Relaxed structures from a DFT study of the reaction NH3* → NH2* + H* on Mo(110) precovered with 8.0 O per nm²

They can include metastable forms and reference structures, such as a clean host or a free molecule. Learned potentials proposed many of the starting structures, and made any amorphous part.

A slab (Mo64O9), relaxed in rev-vdW-DF2 with the first 32 atoms held:
73
Lattice="10.9074 0 0 -3.6358 10.2836 0 0 0 22.5" pbc="T T F"
Mo 0 0 6
Mo 2.727 0 6
Mo 5.454 0 6
Mo 8.181 0 6
Mo -0.909 2.571 6
Mo 1.818 2.571 6
Mo 4.545 2.571 6
Mo 7.272 2.571 6
Mo -1.818 5.142 6
Mo 0.909 5.142 6
Mo 3.636 5.142 6
Mo 6.363 5.142 6
Mo -2.727 7.713 6
Mo 0 7.713 6
Mo 2.727 7.713 6
Mo 5.454 7.713 6
Mo 0.909 1.285 8.226
Mo 3.636 1.285 8.226
Mo 6.363 1.285 8.226
Mo 9.089 1.285 8.226
Mo 0 3.856 8.226
Mo 2.727 3.856 8.226
Mo 5.454 3.856 8.226
Mo 8.181 3.856 8.226
Mo -0.909 6.427 8.226
Mo 1.818 6.427 8.226
Mo 4.545 6.427 8.226
Mo 7.272 6.427 8.226
Mo -1.818 8.998 8.226
Mo 0.909 8.998 8.226
Mo 3.636 8.998 8.226
Mo 6.363 8.998 8.226
Mo 2.737 0.001 10.428
Mo 5.435 0.015 10.399
Mo 9.067 5.153 10.428
Mo 2.717 7.733 10.441
Mo -3.628 10.274 10.438
Mo 4.537 10.276 10.434
Mo 1.806 2.571 10.512
Mo 4.548 2.554 10.481
Mo 7.256 2.565 10.494
Mo 9.983 2.568 10.488
Mo 3.642 5.141 10.465
Mo 6.344 5.131 10.495
Mo 0.898 5.161 10.499
Mo -2.72 7.72 10.492
Mo -0.002 7.733 10.476
Mo 5.462 7.703 10.517
Mo 0.885 8.996 12.646
Mo 3.526 9.066 12.569
Mo 3.72 1.237 12.674
Mo 1.024 1.254 12.7
Mo 6.443 1.285 12.671
Mo 9.203 1.272 12.676
Mo -0.156 3.946 12.703
Mo 2.738 3.884 12.676
Mo 8.183 3.892 12.665
Mo -0.976 6.38 12.675
Mo 1.818 6.392 12.693
Mo 7.322 6.355 12.7
Mo 4.428 6.512 12.709
Mo -1.933 9.062 12.683
Mo 6.273 9.059 12.701
Mo 5.306 3.921 12.841
O -0.338 2.237 13.847
O 2.396 2.233 13.836
O 7.826 2.303 13.82
O 0.278 7.439 13.808
O 7.68 8.079 13.844
O 4.825 8.179 13.831
O 5.088 2.229 13.868
O 1.362 4.782 13.852
O 5.825 5.54 13.876
